Relaxed surfaces of HgSiAl2Sb4 (I-42m)

Miller indices refer to the conventional cell with roughly a = 6.2 Å, c = 12.2 Å. A slab's termination, or an adsorbate's site, needn't be the most stable one. Unless it was free, the lattice is the bulk crystal's, which may come from another functional.

A (001) slab (12 Al, 6 Hg, 24 Sb and 6 Si atoms), relaxed in r2SCAN with the first 24 atoms held:
48
Lattice="8.8359 0 0 0 8.8359 0 0 0 31.0493" pbc="T T F"
Sb 0 2.082 11.702
Sb 4.418 2.336 11.702
Sb 4.418 6.5 11.702
Sb 0 6.754 11.702
Si 0 0 13.244
Hg 4.418 0 13.244
Hg 0 4.418 13.244
Si 4.418 4.418 13.244
Sb 2.082 0 14.786
Sb 6.754 0 14.786
Sb 2.336 4.418 14.786
Sb 6.5 4.418 14.786
Al 2.209 2.209 16.296
Al 6.627 2.209 16.296
Al 2.209 6.627 16.296
Al 6.627 6.627 16.296
Sb 4.418 2.082 17.805
Sb 0 2.336 17.805
Sb 0 6.5 17.805
Sb 4.418 6.754 17.805
Hg 0 0 19.348
Si 4.418 0 19.348
Si 0 4.418 19.348
Hg 4.418 4.418 19.348
Si 4.418 0.239 6.832
Hg 4.418 2.722 7.372
Hg 0 0.755 7.859
Si 0 3.373 7.994
Sb 2.205 4.42 8.58
Sb 6.631 4.42 8.58
Sb 2.514 8.809 8.665
Sb 6.322 8.809 8.665
Al 2.224 2.18 10.188
Al 6.612 2.18 10.188
Al 2.214 6.615 10.177
Al 6.622 6.615 10.177
Sb 2.368 0 20.901
Sb 6.468 0 20.901
Sb 2.05 4.419 20.9
Sb 6.786 4.419 20.9
Al 2.205 2.209 22.434
Al 6.631 2.209 22.434
Al 2.199 6.628 22.436
Al 6.637 6.628 22.436
Sb 0 1.416 23.81
Sb 4.418 3.004 23.805
Sb 4.418 5.83 23.794
Sb 0 7.418 23.825
